Relaxed structures: P63/mmc MoTe2(0001) on F-43m InSb(111)A

7 cells of MoTe2(0001) on 4 of InSb(111)A, with [1-540] along [10-1]; the film is strained by −1.6% and −1.6% in the plane and +1.4% along its normal. The learned potential PET-MAD placed the film on the substrate, for up to three pairs of terminations. DFT then relaxed up to 6 Å on each side of the interface, with the rest of the substrate held and the rest of the film rigid, and the same atoms of each slab alone.

The strained slab of P63/mmc MoTe2(0001) alone (28 Mo and 56 Te atoms), relaxed in r2SCAN+rVV10:
84
Lattice="9.2313 0 0 -4.6157 7.9946 0 0 0 38.4" pbc="T T F"
Te 7.237 0.452 6.656
Te 1.302 1.593 6.656
Te 4.598 2.735 6.659
Te -1.335 3.877 6.656
Te 1.962 5.018 6.657
Te 5.257 6.161 6.657
Te -0.676 7.303 6.656
Mo -0.017 0.072 8.466
Mo 3.279 1.213 8.466
Mo 6.576 2.356 8.466
Mo 0.642 3.498 8.465
Mo 3.938 4.641 8.467
Mo -1.995 5.781 8.465
Mo 1.302 6.925 8.466
Te 7.235 0.452 10.28
Te 1.3 1.593 10.279
Te 4.597 2.736 10.28
Te -1.336 3.877 10.279
Te 1.959 5.019 10.28
Te 5.256 6.163 10.281
Te -0.678 7.304 10.279
Te -0.021 0.068 13.77
Te 3.276 1.21 13.77
Te 6.573 2.352 13.77
Te 0.638 3.494 13.77
Te 3.935 4.637 13.77
Te -1.999 5.779 13.77
Te 1.298 6.921 13.77
Mo 7.231 0.449 15.585
Mo 1.296 1.591 15.585
Mo 4.593 2.733 15.585
Mo -1.341 3.875 15.585
Mo 1.956 5.017 15.585
Mo 5.253 6.159 15.585
Mo -0.682 7.301 15.585
Te -0.021 0.068 17.401
Te 3.276 1.21 17.401
Te 6.573 2.352 17.401
Te 0.639 3.494 17.401
Te 3.935 4.636 17.401
Te -1.999 5.778 17.401
Te 1.298 6.92 17.401
Te 7.234 0.452 20.988
Te 1.3 1.594 20.988
Te 4.597 2.736 20.988
Te -1.338 3.878 20.988
Te 1.959 5.02 20.988
Te 5.256 6.162 20.988
Te -0.678 7.304 20.988
Mo -0.017 0.071 22.803
Mo 3.28 1.214 22.803
Mo 6.577 2.356 22.803
Mo 0.642 3.498 22.803
Mo 3.939 4.64 22.803
Mo -1.995 5.782 22.803
Mo 1.302 6.924 22.803
Te 7.235 0.451 24.62
Te 1.301 1.593 24.62
Te 4.598 2.735 24.62
Te -1.337 3.877 24.62
Te 1.96 5.019 24.62
Te 5.257 6.161 24.62
Te -0.677 7.303 24.62
Te -0.017 0.062 28.123
Te 3.28 1.204 28.123
Te 6.577 2.347 28.123
Te 0.642 3.489 28.123
Te 3.939 4.631 28.123
Te -1.995 5.773 28.123
Te 1.301 6.915 28.123
Mo 7.234 0.444 29.937
Mo 1.299 1.586 29.937
Mo 4.596 2.728 29.937
Mo -1.338 3.87 29.937
Mo 1.959 5.012 29.937
Mo 5.256 6.154 29.937
Mo -0.679 7.296 29.937
Te -0.016 0.062 31.744
Te 3.281 1.204 31.744
Te 6.578 2.346 31.744
Te 0.644 3.489 31.744
Te 3.94 4.63 31.744
Te -1.994 5.773 31.744
Te 1.303 6.915 31.744

The interface (24 In, 28 Mo, 24 Sb and 56 Te atoms), relaxed in r2SCAN+rVV10:
132
Lattice="9.2313 0 0 -4.6157 7.9946 0 0 0 64" pbc="T T F"
Sb 4.703 0.044 7.274
Sb 9.156 0.042 7.278
Sb 6.927 3.902 7.276
In 2.316 0.722 8.566
In 6.93 1.331 8.572
In -0.515 5.628 8.561
In 5.147 5.63 8.568
Sb 2.31 1.347 11.322
Sb 0.013 5.321 11.322
Sb 4.603 5.32 11.323
Sb 6.924 1.331 11.386
In 0 2.665 12.28
In 4.616 2.665 12.28
In -2.308 6.662 12.28
In 2.308 6.662 12.28
Sb 0 2.665 15.107
Sb 4.616 2.665 15.107
Sb -2.308 6.662 15.107
Sb 2.308 6.662 15.107
In 0 0 16.049
In 4.616 0 16.049
In -2.308 3.997 16.049
In 2.308 3.997 16.049
Sb 0 0 18.875
Sb 4.616 0 18.875
Sb -2.308 3.997 18.875
Sb 2.308 3.997 18.875
In 2.308 1.332 19.818
In 6.923 1.332 19.818
In 0 5.33 19.818
In 4.616 5.33 19.818
Sb 2.308 1.332 22.644
Sb 6.923 1.332 22.644
Sb 0 5.33 22.644
Sb 4.616 5.33 22.644
In 4.654 2.701 23.495
In -2.298 6.662 23.629
In 2.281 6.665 23.619
In -0.01 2.662 23.667
Sb 3.874 1.716 26.004
Sb -0.31 2.488 26.536
Sb -2.329 6.319 26.471
Sb 1.848 6.647 26.451
In 4.448 7.642 26.684
In 6.226 3.58 26.767
In 2.201 3.892 26.936
In -0.317 7.677 28.568
Sb 4.24 2.951 28.694
Te 2.218 0.08 31.63
Te -0.413 2.358 31.634
Te 6.186 4.643 31.634
Te 0.249 5.777 31.644
Te 3.544 6.931 31.628
Te 5.545 1.208 31.66
Te 2.869 3.515 31.687
Mo -0.42 7.683 33.446
Mo 7.516 0.832 33.465
Mo 1.552 1.978 33.464
Mo 4.868 3.122 33.457
Mo -1.074 4.257 33.458
Mo 2.222 5.431 33.471
Mo -3.713 6.546 33.451
Te 2.225 0.073 35.267
Te 5.521 1.212 35.266
Te -0.415 2.362 35.284
Te 2.884 3.505 35.27
Te 6.181 4.646 35.27
Te 0.238 5.79 35.275
Te 3.554 6.931 35.283
Te 7.503 0.834 38.793
Te 1.568 1.976 38.793
Te 4.865 3.118 38.793
Te -1.069 4.26 38.793
Te 2.228 5.402 38.793
Te -3.707 6.544 38.793
Te -0.41 7.686 38.793
Mo 2.226 0.072 40.609
Mo 5.523 1.214 40.609
Mo -0.411 2.356 40.609
Mo 2.886 3.498 40.609
Mo 6.183 4.641 40.609
Mo 0.248 5.782 40.609
Mo 3.545 6.925 40.609
Te 7.503 0.834 42.425
Te 1.569 1.976 42.425
Te 4.865 3.118 42.425
Te -1.069 4.26 42.425
Te 2.228 5.402 42.425
Te -3.707 6.544 42.425
Te -0.41 7.686 42.425
Te 2.23 0.075 46.012
Te 5.527 1.217 46.012
Te -0.408 2.359 46.012
Te 2.889 3.501 46.012
Te 6.186 4.644 46.012
Te 0.252 5.786 46.012
Te 3.549 6.928 46.012
Mo 7.506 0.837 47.827
Mo 1.572 1.979 47.827
Mo 4.869 3.121 47.827
Mo -1.066 4.263 47.827
Mo 2.231 5.405 47.827
Mo -3.703 6.547 47.827
Mo -0.406 7.689 47.827
Te 2.231 0.074 49.644
Te 5.528 1.216 49.644
Te -0.407 2.358 49.644
Te 2.89 3.501 49.644
Te 6.187 4.643 49.644
Te 0.253 5.785 49.644
Te 3.55 6.927 49.644
Te 7.506 0.828 53.147
Te 1.572 1.97 53.147
Te 4.869 3.112 53.147
Te -1.066 4.254 53.147
Te 2.231 5.396 53.147
Te -3.703 6.538 53.147
Te -0.406 7.68 53.147
Mo 2.229 0.067 54.961
Mo 5.526 1.209 54.961
Mo -0.408 2.351 54.961
Mo 2.889 3.493 54.961
Mo 6.186 4.636 54.961
Mo 0.251 5.778 54.961
Mo 3.548 6.92 54.961
Te 7.508 0.828 56.768
Te 1.573 1.97 56.768
Te 4.87 3.112 56.768
Te -1.064 4.254 56.768
Te 2.233 5.396 56.768
Te -3.702 6.538 56.768
Te -0.405 7.68 56.768
